Relaxed surfaces of BaV4O9 (P2/c)

Miller indices refer to the conventional cell with roughly a = 7.6 Å, b = 4.9 Å, c = 9.4 Å, beta = 111.4°. A slab's termination, or an adsorbate's site, needn't be the most stable one. Unless it was free, the lattice is the bulk crystal's, which may come from another functional.

A (101) slab (8 Ba, 72 O and 32 V atoms), relaxed in r2SCAN+U:
112
Lattice="9.9507 0 0 0 14.161 0 0 0 25.3503" pbc="T T F"
O 3.062 7.528 7.926
O 8.288 7.525 7.925
O 2.909 13.083 7.986
O 0.43 9.137 8.217
O 5.402 9.149 8.188
O 2.967 10.389 8.242
O 0.41 11.928 8.224
O 5.522 11.943 8.181
Ba 0.773 6.4 8.256
O 7.959 10.527 8.316
O 7.366 0.294 8.887
V 3.691 8.697 8.863
V 8.609 8.772 8.894
V 3.764 12.057 9.001
V 6.206 10.339 9.077
V 1.294 10.359 9.064
V 1.332 13.309 9.162
V 6.21 13.308 9.256
O 1.493 0.808 9.407
V 8.828 11.879 9.442
O 4.67 13.547 10.098
O 1.729 3.574 10.241
O 2.146 11.991 10.18
O 7.089 11.967 10.235
O 9.612 13.231 10.24
O 6.677 3.335 10.327
O 2.266 9.116 10.313
O 7.227 9.11 10.332
O 4.631 10.581 10.291
Ba 3.822 1.93 10.423
O 9.48 5.063 10.446
O 4.538 7.797 10.421
O 9.521 7.782 10.404
O 9.643 10.503 10.397
Ba 9.053 1.755 10.455
O 1.996 6.358 10.541
O 4.475 4.984 10.556
O 6.955 6.308 10.575
V 6.23 4.608 11.241
V 1.24 4.705 11.324
V 3.728 6.281 11.407
V 8.649 6.263 11.402
V 6.172 7.88 11.528
V 1.238 7.927 11.608
V 3.701 9.532 11.643
V 8.623 9.46 11.73
O 7.888 7.805 12.475
O 2.929 7.862 12.455
O 5.411 9.133 12.496
O 7.652 5.044 12.647
O 0.382 6.393 12.553
O 5.319 6.43 12.6
O 0.394 9.1 12.569
O 3.096 13.709 12.597
O 8.098 13.68 12.639
O 0.343 3.709 12.745
O 2.676 5.099 12.699
O 3.125 10.621 12.713
Ba 0.813 12.149 12.697
Ba 5.786 12.149 12.667
O 5.369 1.042 12.779
O 5.357 3.747 12.792
O 8.069 10.588 12.758
O 0.436 1.007 12.853
O 2.912 2.334 12.872
O 7.904 2.28 12.891
V 3.647 0.681 13.62
V 8.677 0.61 13.706
V 6.212 2.216 13.74
V 1.197 2.262 13.818
V 3.674 3.881 13.945
V 8.703 3.86 13.939
V 6.217 5.44 14.023
V 1.255 5.533 14.107
O 1.98 3.833 14.771
O 6.971 3.786 14.805
O 9.452 5.156 14.791
O 9.514 2.345 14.924
O 4.545 2.363 14.942
O 4.505 5.082 14.899
Ba 8.795 8.223 14.933
Ba 4.073 8.388 14.899
O 2.252 1.031 15.018
O 7.242 1.03 15.037
O 1.704 6.803 15.022
O 4.67 13.804 14.955
O 6.705 6.57 15.107
O 4.626 11.07 15.141
O 2.119 12.33 15.129
O 9.608 13.721 15.058
O 9.638 10.769 15.243
O 7.114 12.316 15.177
O 6.472 9.34 15.947
V 3.858 12.441 15.926
V 1.224 10.986 16.094
V 6.305 10.999 16.201
V 1.23 13.962 16.272
V 6.272 13.952 16.289
O 2.338 9.796 16.448
V 8.738 12.252 16.352
V 3.633 1.38 16.456
V 8.669 1.452 16.487
O 2.985 13.786 17.041
O 5.406 1.015 17.129
Ba 5.75 3.75 17.091
O 5.389 12.387 17.139
O 7.947 13.921 17.109
O 0.429 0.995 17.16
O 0.547 12.358 17.171
O 3.311 2.629 17.421
O 8.042 2.622 17.422
O 7.884 11.227 17.369

A (101) slab (8 Ba, 72 O and 32 V atoms), relaxed in r2SCAN+U:
112
Lattice="9.9507 0 0 0 14.161 0 0 0 25.3503" pbc="T T F"
O 3.069 7.524 6.682
O 8.288 7.51 6.68
O 2.912 13.077 6.733
O 5.405 9.153 6.943
O 5.523 11.951 6.94
Ba 0.78 6.392 7.01
O 0.431 9.126 6.973
O 2.972 10.385 6.996
O 0.416 11.914 6.961
O 7.96 10.517 7.061
V 3.697 8.694 7.618
V 8.609 8.759 7.646
O 7.28 0.38 7.671
V 6.205 10.344 7.832
V 1.298 10.351 7.812
V 3.761 12.055 7.756
V 1.328 13.307 7.898
V 6.193 13.325 8.023
O 1.495 0.805 8.142
V 8.834 11.854 8.175
O 2.136 11.991 8.926
O 9.595 13.238 8.948
O 4.654 13.531 8.87
O 1.737 3.575 8.991
O 4.633 10.58 9.046
O 7.097 11.977 8.975
O 6.682 3.344 9.079
O 2.269 9.114 9.067
O 7.229 9.111 9.084
O 9.65 10.5 9.148
Ba 9.042 1.756 9.198
Ba 3.835 1.931 9.168
O 9.484 5.062 9.201
O 4.542 7.798 9.177
O 9.522 7.78 9.159
O 4.478 4.988 9.308
O 6.959 6.313 9.331
O 1.998 6.358 9.296
V 6.233 4.614 9.995
V 1.245 4.702 10.075
V 3.73 6.281 10.161
V 8.653 6.263 10.156
V 6.175 7.882 10.285
V 1.24 7.927 10.363
V 3.703 9.532 10.398
V 8.624 9.46 10.483
O 7.891 7.808 11.232
O 2.931 7.862 11.211
O 0.383 6.395 11.309
O 0.395 9.101 11.323
O 5.413 9.135 11.252
O 7.654 5.045 11.402
O 5.322 6.431 11.354
Ba 0.814 12.151 11.436
Ba 5.788 12.151 11.417
O 3.096 13.707 11.354
O 8.099 13.68 11.39
O 5.37 1.042 11.532
O 0.346 3.711 11.498
O 5.359 3.748 11.544
O 2.678 5.098 11.451
O 3.125 10.623 11.466
O 8.07 10.596 11.5
O 0.437 1.007 11.602
O 2.915 2.335 11.622
O 7.905 2.28 11.642
V 3.648 0.683 12.372
V 8.678 0.611 12.456
V 6.215 2.217 12.491
V 1.2 2.261 12.568
V 3.678 3.88 12.697
V 8.706 3.862 12.691
V 6.221 5.441 12.778
V 1.258 5.529 12.858
O 1.984 3.829 13.522
O 9.453 5.155 13.545
O 6.973 3.786 13.557
O 9.517 2.345 13.676
O 4.546 2.363 13.695
O 4.508 5.082 13.652
Ba 8.809 8.213 13.686
Ba 4.064 8.388 13.656
O 4.673 13.806 13.708
O 2.253 1.032 13.77
O 7.244 1.03 13.787
O 1.708 6.798 13.775
O 9.607 13.725 13.809
O 6.712 6.569 13.861
O 4.616 11.066 13.91
O 2.122 12.327 13.88
O 7.109 12.313 13.929
O 9.627 10.775 13.983
O 6.47 9.339 14.714
V 3.858 12.452 14.683
V 1.215 10.98 14.83
V 6.302 10.998 14.959
V 1.228 13.96 15.022
V 6.273 13.954 15.043
V 8.735 12.249 15.099
V 3.633 1.385 15.207
V 8.672 1.45 15.235
O 2.298 9.76 15.181
Ba 5.756 3.751 15.843
O 2.984 13.788 15.794
O 0.43 0.991 15.912
O 5.406 1.019 15.882
O 0.547 12.353 15.914
O 5.391 12.393 15.896
O 7.947 13.92 15.858
O 7.886 11.229 16.124
O 3.312 2.634 16.173
O 8.045 2.62 16.171

A (101) slab with OH added as an adsorbate (8 Ba, 1 H, 73 O and 32 V atoms, net moment 1 μB), relaxed in r2SCAN+U with the first 38 atoms held:
114
Lattice="9.9507 0 0 0 14.161 0 0 0 25.3503" pbc="T T F"
O 3.069 7.524 6.682
O 8.288 7.51 6.68
O 2.912 13.077 6.733
O 5.405 9.153 6.943
O 5.523 11.951 6.94
Ba 0.78 6.392 7.01
O 0.431 9.126 6.973
O 2.972 10.385 6.996
O 0.416 11.914 6.961
O 7.96 10.517 7.061
V 3.697 8.694 7.618
V 8.609 8.759 7.646
O 7.28 0.38 7.671
V 6.205 10.344 7.832
V 1.298 10.351 7.812
V 3.761 12.055 7.756
V 1.328 13.307 7.898
V 6.193 13.325 8.023
O 1.495 0.805 8.142
V 8.834 11.854 8.175
O 2.136 11.991 8.926
O 9.595 13.238 8.948
O 4.654 13.531 8.87
O 1.737 3.575 8.991
O 4.633 10.58 9.046
O 7.097 11.977 8.975
O 6.682 3.344 9.079
O 2.269 9.114 9.067
O 7.229 9.111 9.084
O 9.65 10.5 9.148
Ba 9.042 1.756 9.198
Ba 3.835 1.931 9.168
O 9.484 5.062 9.201
O 4.542 7.798 9.177
O 9.522 7.78 9.159
O 4.478 4.988 9.308
O 6.959 6.313 9.331
O 1.998 6.358 9.296
V 6.233 4.612 9.996
V 1.244 4.701 10.078
V 3.73 6.282 10.161
V 8.654 6.266 10.16
V 6.182 7.881 10.283
V 1.239 7.926 10.357
V 3.702 9.53 10.389
V 8.623 9.464 10.493
O 7.895 7.81 11.235
O 2.932 7.861 11.207
O 5.411 9.137 11.242
O 0.386 6.394 11.307
O 0.393 9.093 11.32
O 8.086 13.72 11.344
O 7.651 5.048 11.405
O 5.319 6.439 11.361
Ba 5.773 12.194 11.354
O 3.082 13.716 11.353
O 5.355 1.035 11.54
O 0.342 3.716 11.504
O 5.351 3.749 11.544
O 2.677 5.103 11.455
O 3.102 10.612 11.453
O 8.09 10.597 11.529
Ba 0.823 12.129 11.483
O 0.427 1.022 11.617
O 2.907 2.339 11.641
O 7.891 2.296 11.64
V 8.65 0.632 12.433
V 3.637 0.671 12.393
V 6.194 2.218 12.493
V 1.19 2.276 12.581
V 3.674 3.88 12.703
V 8.699 3.871 12.7
V 6.224 5.447 12.784
V 1.26 5.552 12.862
O 1.974 3.852 13.529
O 9.457 5.167 13.545
O 6.971 3.792 13.565
Ba 4.116 8.402 13.584
O 4.718 11.095 13.644
O 9.486 2.339 13.683
O 4.554 2.363 13.705
O 4.51 5.087 13.654
Ba 8.856 8.239 13.746
O 4.591 13.776 13.739
O 7.203 1.017 13.777
O 2.246 1.07 13.792
O 1.704 6.841 13.766
O 7.118 12.366 13.847
O 9.575 13.685 13.775
O 6.728 6.578 13.855
O 0.026 10.771 13.896
O 2.054 12.477 13.918
O 6.439 9.311 14.617
V 3.721 12.196 14.568
V 6.331 10.984 14.831
V 8.706 12.408 14.973
V 6.162 13.912 14.981
V 1.313 13.966 15.031
V 3.635 1.345 15.219
V 8.633 1.435 15.233
O 2.73 10.45 15.221
V 1.082 10.883 15.238
Ba 5.728 3.743 15.844
O 5.34 12.255 15.778
O 2.98 13.799 15.826
O 7.893 13.882 15.837
O 0.372 0.965 15.869
O 5.411 0.971 15.905
O 8.01 11.119 15.87
O 0.518 12.358 15.995
O 3.332 2.603 16.189
O 8.013 2.592 16.185
O 0.349 9.569 16.247
H 9.416 9.888 16.517

A (101) slab with O added as an adsorbate (8 Ba, 73 O and 32 V atoms), relaxed in r2SCAN+U with the first 38 atoms held:
113
Lattice="9.9507 0 0 0 14.161 0 0 0 25.3503" pbc="T T F"
O 3.069 7.524 6.682
O 8.288 7.51 6.68
O 2.912 13.077 6.733
O 5.405 9.153 6.943
O 5.523 11.951 6.94
Ba 0.78 6.392 7.01
O 0.431 9.126 6.973
O 2.972 10.385 6.996
O 0.416 11.914 6.961
O 7.96 10.517 7.061
V 3.697 8.694 7.618
V 8.609 8.759 7.646
O 7.28 0.38 7.671
V 6.205 10.344 7.832
V 1.298 10.351 7.812
V 3.761 12.055 7.756
V 1.328 13.307 7.898
V 6.193 13.325 8.023
O 1.495 0.805 8.142
V 8.834 11.854 8.175
O 2.136 11.991 8.926
O 9.595 13.238 8.948
O 4.654 13.531 8.87
O 1.737 3.575 8.991
O 4.633 10.58 9.046
O 7.097 11.977 8.975
O 6.682 3.344 9.079
O 2.269 9.114 9.067
O 7.229 9.111 9.084
O 9.65 10.5 9.148
Ba 9.042 1.756 9.198
Ba 3.835 1.931 9.168
O 9.484 5.062 9.201
O 4.542 7.798 9.177
O 9.522 7.78 9.159
O 4.478 4.988 9.308
O 6.959 6.313 9.331
O 1.998 6.358 9.296
V 6.233 4.612 9.994
V 1.245 4.701 10.078
V 3.728 6.281 10.159
V 8.657 6.264 10.157
V 6.177 7.878 10.273
V 1.241 7.929 10.362
V 3.703 9.537 10.397
V 8.625 9.465 10.485
O 7.89 7.81 11.229
O 2.934 7.863 11.208
O 5.418 9.138 11.244
O 0.384 6.398 11.308
O 0.396 9.1 11.324
O 7.654 5.044 11.4
O 5.318 6.438 11.36
Ba 0.816 12.166 11.434
Ba 5.778 12.165 11.435
O 3.099 13.697 11.367
O 8.098 13.685 11.387
O 5.371 1.029 11.542
O 0.346 3.711 11.497
O 5.36 3.75 11.544
O 2.677 5.1 11.451
O 3.118 10.627 11.456
O 8.086 10.593 11.521
O 0.432 1.009 11.604
O 2.919 2.329 11.634
O 7.902 2.286 11.643
V 3.654 0.661 12.4
V 8.667 0.616 12.459
V 6.207 2.212 12.493
V 1.198 2.26 12.567
V 3.673 3.871 12.699
V 8.708 3.861 12.694
V 6.225 5.425 12.774
V 1.262 5.545 12.862
O 1.98 3.841 13.522
O 9.456 5.165 13.539
O 6.976 3.789 13.563
O 4.508 5.085 13.648
Ba 4.223 8.277 13.583
O 9.508 2.348 13.676
O 4.551 2.368 13.696
Ba 8.799 8.209 13.672
O 2.24 1.037 13.77
O 7.225 1.03 13.786
O 6.697 6.58 13.845
O 1.714 6.826 13.768
O 9.591 13.732 13.817
O 4.628 13.811 13.763
O 4.632 11.08 13.854
O 2.064 12.323 13.862
O 7.118 12.32 13.923
O 9.716 10.757 14.086
O 6.499 9.342 14.65
V 3.818 12.324 14.782
V 1.268 11.048 14.915
V 6.315 10.999 14.936
V 1.218 13.993 15.032
V 6.228 13.959 15.032
V 8.72 12.297 15.133
V 3.631 1.353 15.203
V 8.648 1.457 15.238
O 2.493 9.71 15.272
O 2.956 13.794 15.798
O 0.409 1.021 15.914
O 5.406 1.018 15.911
Ba 5.724 3.741 15.851
O 0.501 12.407 15.947
O 5.4 12.374 15.892
O 7.921 13.931 15.867
O 2.958 10.904 16.002
O 7.88 11.217 16.108
O 3.307 2.615 16.158
O 8.024 2.632 16.169

A (101) slab with O added as an adsorbate (8 Ba, 73 O and 32 V atoms), relaxed in r2SCAN+U with the first 38 atoms held:
113
Lattice="9.9507 0 0 0 14.161 0 0 0 25.3503" pbc="T T F"
O 3.069 7.524 6.682
O 8.288 7.51 6.68
O 2.912 13.077 6.733
O 5.405 9.153 6.943
O 5.523 11.951 6.94
Ba 0.78 6.392 7.01
O 0.431 9.126 6.973
O 2.972 10.385 6.996
O 0.416 11.914 6.961
O 7.96 10.517 7.061
V 3.697 8.694 7.618
V 8.609 8.759 7.646
O 7.28 0.38 7.671
V 6.205 10.344 7.832
V 1.298 10.351 7.812
V 3.761 12.055 7.756
V 1.328 13.307 7.898
V 6.193 13.325 8.023
O 1.495 0.805 8.142
V 8.834 11.854 8.175
O 2.136 11.991 8.926
O 9.595 13.238 8.948
O 4.654 13.531 8.87
O 1.737 3.575 8.991
O 4.633 10.58 9.046
O 7.097 11.977 8.975
O 6.682 3.344 9.079
O 2.269 9.114 9.067
O 7.229 9.111 9.084
O 9.65 10.5 9.148
Ba 9.042 1.756 9.198
Ba 3.835 1.931 9.168
O 9.484 5.062 9.201
O 4.542 7.798 9.177
O 9.522 7.78 9.159
O 4.478 4.988 9.308
O 6.959 6.313 9.331
O 1.998 6.358 9.296
V 6.236 4.613 9.995
V 1.244 4.702 10.078
V 3.73 6.282 10.157
V 8.656 6.268 10.164
V 6.185 7.884 10.285
V 1.234 7.927 10.359
V 3.699 9.534 10.389
V 8.621 9.459 10.499
O 7.894 7.809 11.239
O 2.932 7.862 11.207
O 5.407 9.14 11.24
O 0.388 6.392 11.303
O 0.391 9.091 11.323
Ba 5.766 12.213 11.323
O 3.09 13.749 11.315
O 8.09 13.734 11.335
O 7.653 5.048 11.407
O 5.314 6.453 11.374
O 3.084 10.623 11.432
Ba 0.81 12.134 11.444
O 5.356 1.047 11.539
O 0.345 3.722 11.511
O 2.678 5.107 11.459
O 8.09 10.602 11.525
O 0.434 1.034 11.609
O 7.894 2.301 11.644
O 5.355 3.762 11.552
O 2.912 2.351 11.651
V 8.664 0.637 12.427
V 3.637 0.673 12.391
V 6.194 2.228 12.493
V 1.195 2.28 12.586
V 3.673 3.885 12.711
V 8.7 3.872 12.704
V 6.233 5.446 12.787
V 1.253 5.553 12.861
O 1.975 3.856 13.536
Ba 4.156 8.256 13.543
O 6.973 3.794 13.574
O 9.458 5.164 13.552
O 4.625 11.15 13.59
O 9.489 2.331 13.688
O 4.552 2.372 13.715
O 4.511 5.101 13.66
O 2.212 12.555 13.741
O 4.592 13.815 13.75
O 7.211 1.024 13.772
O 2.233 1.067 13.798
O 1.714 6.835 13.765
Ba 8.845 8.323 13.847
O 7.1 12.357 13.796
O 9.602 13.671 13.755
O 6.718 6.592 13.856
O 0.058 10.8 13.908
O 6.362 9.351 14.527
V 3.635 12.142 14.595
V 6.273 11.019 14.762
V 8.734 12.335 14.958
V 1.268 13.941 15.015
V 6.174 13.932 14.951
V 3.636 1.292 15.205
V 8.633 1.417 15.229
V 1.03 10.739 15.344
O 2.823 10.666 15.373
O 5.269 12.285 15.712
Ba 5.712 3.711 15.849
O 7.908 11.123 15.812
O 2.953 13.719 15.794
O 7.908 13.855 15.793
O 0.377 0.937 15.878
O 5.421 0.954 15.917
O 0.487 12.32 15.992
O 0.478 9.409 16.079
O 3.319 2.535 16.188
O 8.01 2.564 16.189

A (101) slab with O added as an adsorbate (8 Ba, 73 O and 32 V atoms), relaxed in r2SCAN+U with the first 38 atoms held:
113
Lattice="9.9507 0 0 0 14.161 0 0 0 25.3503" pbc="T T F"
O 3.069 7.524 6.682
O 8.288 7.51 6.68
O 2.912 13.077 6.733
O 5.405 9.153 6.943
O 5.523 11.951 6.94
Ba 0.78 6.392 7.01
O 0.431 9.126 6.973
O 2.972 10.385 6.996
O 0.416 11.914 6.961
O 7.96 10.517 7.061
V 3.697 8.694 7.618
V 8.609 8.759 7.646
O 7.28 0.38 7.671
V 6.205 10.344 7.832
V 1.298 10.351 7.812
V 3.761 12.055 7.756
V 1.328 13.307 7.898
V 6.193 13.325 8.023
O 1.495 0.805 8.142
V 8.834 11.854 8.175
O 2.136 11.991 8.926
O 9.595 13.238 8.948
O 4.654 13.531 8.87
O 1.737 3.575 8.991
O 4.633 10.58 9.046
O 7.097 11.977 8.975
O 6.682 3.344 9.079
O 2.269 9.114 9.067
O 7.229 9.111 9.084
O 9.65 10.5 9.148
Ba 9.042 1.756 9.198
Ba 3.835 1.931 9.168
O 9.484 5.062 9.201
O 4.542 7.798 9.177
O 9.522 7.78 9.159
O 4.478 4.988 9.308
O 6.959 6.313 9.331
O 1.998 6.358 9.296
V 6.234 4.613 9.998
V 1.242 4.701 10.079
V 3.731 6.282 10.161
V 8.654 6.267 10.165
V 6.185 7.88 10.287
V 1.237 7.926 10.361
V 3.7 9.526 10.391
V 8.622 9.454 10.495
O 7.896 7.805 11.239
O 2.932 7.862 11.211
O 5.409 9.134 11.245
O 0.388 6.391 11.304
O 0.394 9.092 11.325
Ba 5.746 12.207 11.302
O 3.093 13.75 11.311
O 8.081 13.726 11.339
O 7.651 5.048 11.411
O 5.321 6.437 11.36
O 3.104 10.617 11.45
Ba 0.794 12.121 11.434
O 5.351 1.051 11.534
O 0.339 3.717 11.509
O 5.348 3.754 11.548
O 2.678 5.103 11.458
O 8.082 10.608 11.5
O 0.425 1.027 11.614
O 2.904 2.346 11.649
O 7.888 2.297 11.649
V 8.657 0.629 12.431
V 3.633 0.678 12.386
V 6.188 2.23 12.49
V 1.186 2.278 12.589
V 3.67 3.886 12.711
V 8.697 3.872 12.708
V 6.226 5.46 12.792
V 1.257 5.554 12.862
O 1.971 3.855 13.535
O 6.967 3.799 13.573
O 9.459 5.164 13.552
Ba 4.106 8.41 13.597
O 4.775 11.075 13.616
O 9.482 2.33 13.692
O 4.546 2.363 13.718
O 4.512 5.088 13.661
O 7.156 12.234 13.726
O 2.153 12.58 13.719
O 4.624 13.799 13.734
O 7.191 1.008 13.773
O 2.225 1.069 13.802
O 1.716 6.84 13.76
Ba 8.871 8.286 13.847
O 9.581 13.693 13.772
O 6.71 6.612 13.852
O 9.925 10.827 13.907
V 3.61 12.249 14.526
O 6.436 9.392 14.633
V 6.248 11.065 14.689
V 8.789 12.242 14.947
V 1.247 13.932 15.019
V 6.182 13.947 14.986
V 3.62 1.308 15.207
V 8.629 1.388 15.224
O 2.771 10.521 15.162
V 1.049 10.682 15.307
O 5.357 12.22 15.73
Ba 5.715 3.722 15.848
O 7.854 11.173 15.849
O 2.959 13.731 15.78
O 7.901 13.826 15.756
O 0.368 0.921 15.903
O 5.398 0.935 15.941
O 0.477 9.342 16.015
O 0.513 12.283 15.972
O 3.316 2.545 16.2
O 7.986 2.529 16.182

A (101) slab with O added as an adsorbate (8 Ba, 73 O and 32 V atoms), relaxed in r2SCAN+U with the first 38 atoms held:
113
Lattice="9.9507 0 0 0 14.161 0 0 0 25.3503" pbc="T T F"
O 3.069 7.524 6.682
O 8.288 7.51 6.68
O 2.912 13.077 6.733
O 5.405 9.153 6.943
O 5.523 11.951 6.94
Ba 0.78 6.392 7.01
O 0.431 9.126 6.973
O 2.972 10.385 6.996
O 0.416 11.914 6.961
O 7.96 10.517 7.061
V 3.697 8.694 7.618
V 8.609 8.759 7.646
O 7.28 0.38 7.671
V 6.205 10.344 7.832
V 1.298 10.351 7.812
V 3.761 12.055 7.756
V 1.328 13.307 7.898
V 6.193 13.325 8.023
O 1.495 0.805 8.142
V 8.834 11.854 8.175
O 2.136 11.991 8.926
O 9.595 13.238 8.948
O 4.654 13.531 8.87
O 1.737 3.575 8.991
O 4.633 10.58 9.046
O 7.097 11.977 8.975
O 6.682 3.344 9.079
O 2.269 9.114 9.067
O 7.229 9.111 9.084
O 9.65 10.5 9.148
Ba 9.042 1.756 9.198
Ba 3.835 1.931 9.168
O 9.484 5.062 9.201
O 4.542 7.798 9.177
O 9.522 7.78 9.159
O 4.478 4.988 9.308
O 6.959 6.313 9.331
O 1.998 6.358 9.296
V 6.231 4.613 9.994
V 1.24 4.701 10.078
V 3.73 6.286 10.157
V 8.653 6.268 10.162
V 6.184 7.884 10.286
V 1.238 7.928 10.361
V 3.699 9.536 10.393
V 8.624 9.455 10.495
O 7.896 7.805 11.237
O 2.932 7.863 11.21
O 5.406 9.135 11.239
O 0.386 6.391 11.304
O 0.394 9.092 11.328
Ba 5.806 12.213 11.327
O 3.059 13.74 11.332
O 7.654 5.042 11.405
O 5.32 6.442 11.364
O 3.081 10.625 11.438
O 8.141 13.689 11.374
O 5.325 1.043 11.514
O 0.337 3.712 11.509
O 5.343 3.757 11.54
O 2.674 5.106 11.456
O 8.083 10.599 11.511
Ba 0.801 12.138 11.461
O 0.435 1.026 11.641
O 7.892 2.282 11.642
O 2.892 2.344 11.655
V 3.614 0.666 12.397
V 8.647 0.636 12.461
V 6.185 2.201 12.475
V 1.187 2.282 12.594
V 3.671 3.898 12.698
V 8.691 3.868 12.705
V 6.228 5.449 12.779
V 1.254 5.552 12.861
O 1.97 3.862 13.536
O 4.808 11.009 13.513
O 6.968 3.786 13.552
O 9.458 5.154 13.551
Ba 4.14 8.345 13.592
O 7.146 0.984 13.715
O 9.457 2.321 13.714
O 4.549 2.373 13.695
O 4.514 5.093 13.655
O 4.579 13.756 13.721
O 2.229 1.097 13.837
O 1.708 6.837 13.761
Ba 8.885 8.278 13.822
O 7.151 12.334 13.833
O 2.137 12.57 13.85
O 6.732 6.573 13.86
O 9.846 10.91 13.899
O 9.607 13.816 13.881
V 3.765 12.053 14.429
O 6.493 9.316 14.679
V 6.338 10.983 14.82
V 6.137 13.937 14.928
V 8.74 12.304 14.985
O 2.774 10.439 15.069
V 1.399 13.858 15.051
V 3.627 1.483 15.22
V 1.056 10.748 15.231
V 8.804 1.323 15.282
O 5.231 12.251 15.685
Ba 5.85 3.765 15.845
O 7.88 13.939 15.789
O 5.375 0.983 15.873
O 0.339 1.036 16.001
O 0.473 9.425 15.958
O 7.894 11.263 15.995
O 0.536 12.332 15.977
O 2.828 13.998 15.963
O 8.056 2.508 16.118
O 3.38 2.759 16.17

A (101) slab (8 Ba, 72 O and 32 V atoms, net moment 2 μB), relaxed in r2SCAN+U with the first 38 atoms held:
112
Lattice="9.9507 0 0 0 14.161 0 0 0 25.3503" pbc="T T F"
O 3.069 7.524 6.682
O 8.288 7.51 6.68
O 2.912 13.077 6.733
O 5.405 9.153 6.943
O 5.523 11.951 6.94
Ba 0.78 6.392 7.01
O 0.431 9.126 6.973
O 2.972 10.385 6.996
O 0.416 11.914 6.961
O 7.96 10.517 7.061
V 3.697 8.694 7.618
V 8.609 8.759 7.646
O 7.28 0.38 7.671
V 6.205 10.344 7.832
V 1.298 10.351 7.812
V 3.761 12.055 7.756
V 1.328 13.307 7.898
V 6.193 13.325 8.023
O 1.495 0.805 8.142
V 8.834 11.854 8.175
O 2.136 11.991 8.926
O 9.595 13.238 8.948
O 4.654 13.531 8.87
O 1.737 3.575 8.991
O 4.633 10.58 9.046
O 7.097 11.977 8.975
O 6.682 3.344 9.079
O 2.269 9.114 9.067
O 7.229 9.111 9.084
O 9.65 10.5 9.148
Ba 9.042 1.756 9.198
Ba 3.835 1.931 9.168
O 9.484 5.062 9.201
O 4.542 7.798 9.177
O 9.522 7.78 9.159
O 4.478 4.988 9.308
O 6.959 6.313 9.331
O 1.998 6.358 9.296
V 6.233 4.612 9.997
V 1.244 4.699 10.079
V 3.729 6.28 10.162
V 8.654 6.263 10.158
V 6.178 7.879 10.277
V 1.242 7.926 10.361
V 3.702 9.53 10.397
V 8.627 9.463 10.484
O 7.891 7.81 11.227
O 2.934 7.861 11.213
O 5.414 9.134 11.245
O 0.384 6.398 11.312
O 0.398 9.099 11.32
O 7.651 5.048 11.406
O 5.319 6.435 11.355
Ba 0.814 12.158 11.444
Ba 5.76 12.192 11.365
O 3.114 13.694 11.383
O 8.088 13.704 11.365
O 5.368 1.037 11.538
O 0.344 3.708 11.498
O 5.355 3.752 11.545
O 2.675 5.1 11.454
O 3.113 10.61 11.469
O 8.093 10.603 11.506
O 0.43 1.006 11.611
O 2.917 2.327 11.642
O 7.897 2.291 11.649
V 3.661 0.664 12.415
V 8.663 0.611 12.457
V 6.198 2.221 12.493
V 1.195 2.26 12.573
V 3.671 3.874 12.703
V 8.703 3.859 12.698
V 6.216 5.442 12.781
V 1.265 5.549 12.867
O 1.974 3.845 13.526
O 9.46 5.162 13.542
O 6.973 3.798 13.566
Ba 4.174 8.409 13.617
O 9.493 2.336 13.679
O 4.554 2.371 13.708
O 4.504 5.085 13.651
Ba 8.84 8.182 13.667
O 4.802 11.04 13.721
O 7.198 1.013 13.784
O 2.243 1.053 13.781
O 1.707 6.836 13.776
O 7.215 12.181 13.793
O 2.056 12.403 13.842
O 9.581 13.707 13.801
O 4.656 13.827 13.782
O 6.681 6.598 13.852
O 9.8 10.636 14.137
O 6.559 9.374 14.647
V 6.282 11.035 14.733
V 3.762 12.303 14.766
V 1.342 11.091 14.955
V 1.228 13.995 15.028
V 6.189 13.992 15.042
V 8.766 12.233 15.107
V 3.619 1.351 15.218
V 8.629 1.426 15.233
O 2.843 10.391 15.39
Ba 5.719 3.749 15.848
O 5.431 12.287 15.799
O 2.952 13.807 15.822
O 7.907 13.875 15.805
O 0.384 1.011 15.905
O 5.397 1.006 15.971
O 7.827 11.209 16.028
O 0.518 12.413 15.969
O 3.308 2.617 16.176
O 7.991 2.586 16.175
